Relaxed surfaces of SrBa2S3MgTe2 (P21/m)

Miller indices refer to the conventional cell with roughly a = 9.9 Å, b = 6.0 Å, c = 10.1 Å, beta = 120.0°. A slab's termination, or an adsorbate's site, needn't be the most stable one. Unless it was free, the lattice is the bulk crystal's, which may come from another functional.

A (001) slab (8 Ba, 4 Mg, 12 S, 4 Sr and 8 Te atoms), relaxed in r2SCAN+rVV10:
36
Lattice="6.045 0 0 0 10.2718 0 0 0 30.1138" pbc="T T F"
Te 5.487 5.178 8.026
Ba 3.821 1.95 8.07
Ba 0.825 8.422 8.053
Te 2.2 5.131 8.451
S 3.825 9.242 8.944
S 0.8 1.099 8.959
Sr 3.833 6.995 10.823
Mg 2.313 0.027 10.905
Mg 5.329 0.022 10.902
S 3.83 2.157 10.946
Sr 0.763 3.309 10.851
S 0.791 8.181 10.931
S 0.801 1.176 12.838
S 3.816 9.162 12.788
Te 2.173 5.163 13.412
Te 5.462 5.171 13.388
Ba 3.817 1.762 13.892
Ba 0.796 8.574 13.881
Ba 0.794 3.306 16.221
Ba 3.819 6.765 16.233
Te 2.439 10.168 16.726
Te 5.196 10.177 16.702
S 3.824 3.892 17.275
S 0.793 6.177 17.326
S 0.808 2.91 19.168
Mg 2.307 5.045 19.212
Mg 5.335 5.041 19.209
S 3.814 7.158 19.183
Sr 3.785 1.758 19.263
Sr 0.811 8.344 19.291
S 3.822 3.968 21.155
S 0.802 6.097 21.17
Te 5.223 10.208 21.663
Ba 0.799 3.117 22.043
Ba 3.847 6.917 22.061
Te 2.465 10.162 22.088

A (10-1) slab (8 Ba, 4 Mg, 12 S, 4 Sr and 8 Te atoms), relaxed in r2SCAN+rVV10:
36
Lattice="6.045 0 0 0 9.7491 0 0 0 30.6867" pbc="T T F"
Te 0.137 9.133 7.864
Te 2.886 9.133 7.864
Ba 1.511 2.607 8.026
Sr 4.534 6.228 8.341
S 4.534 3.402 8.976
S 1.511 5.442 9.125
Ba 4.534 0.897 10.798
S 1.511 2.086 10.923
Mg 0 4.359 10.97
Mg 3.022 4.359 10.97
Ba 1.511 7.825 11.028
S 4.534 6.638 11.09
S 4.534 3.231 12.72
S 1.511 5.385 12.906
Sr 1.511 2.617 13.749
Ba 4.534 5.916 14.038
Te 3.152 9.292 14.011
Te 5.916 9.292 14.011
Ba 1.511 7.242 16.649
Te 0.129 3.866 16.676
Te 2.893 3.866 16.676
Sr 4.534 0.791 16.938
S 4.534 7.772 17.781
S 1.511 0.178 17.966
S 1.511 6.519 19.597
Ba 4.534 5.333 19.659
Mg 0 8.799 19.717
Mg 3.023 8.799 19.717
S 4.534 1.322 19.763
Ba 1.511 2.512 19.889
S 4.534 7.716 21.562
S 1.511 0.007 21.711
Sr 1.511 6.93 22.346
Ba 4.534 0.802 22.661
Te 3.159 4.025 22.823
Te 5.908 4.025 22.823

A (10-1) slab (8 Ba, 4 Mg, 12 S, 4 Sr and 8 Te atoms), relaxed in r2SCAN+rVV10:
36
Lattice="6.045 0 0 0 9.7491 0 0 0 30.6867" pbc="T T F"
Te 0.13 9.128 7.852
Te 2.892 9.128 7.852
Ba 1.511 2.616 8.073
Sr 4.534 6.196 8.36
S 4.534 3.382 9.006
S 1.511 5.45 9.135
Ba 4.534 0.894 10.914
S 1.511 2.09 10.96
Mg 0.001 4.366 11.002
Mg 3.022 4.366 11.002
S 4.534 6.649 11.09
Ba 1.511 7.831 11.078
S 4.534 3.267 12.741
S 1.511 5.39 12.906
Sr 1.511 2.633 13.815
Te 3.026 9.29 14.021
Te 6.042 9.29 14.021
Ba 4.534 5.968 14.064
Ba 1.511 7.19 16.623
Te 0.003 3.868 16.666
Te 3.019 3.868 16.666
Sr 4.534 0.776 16.871
S 4.534 7.768 17.781
S 1.511 0.142 17.945
Ba 4.534 5.327 19.609
S 1.511 6.509 19.597
S 4.534 1.319 19.726
Mg 3.023 8.792 19.684
Mg 6.044 8.792 19.684
Ba 1.511 2.515 19.772
S 4.534 7.708 21.551
S 1.511 0.027 21.68
Sr 1.511 6.961 22.327
Ba 4.534 0.792 22.613
Te 3.153 4.03 22.834
Te 5.915 4.03 22.834
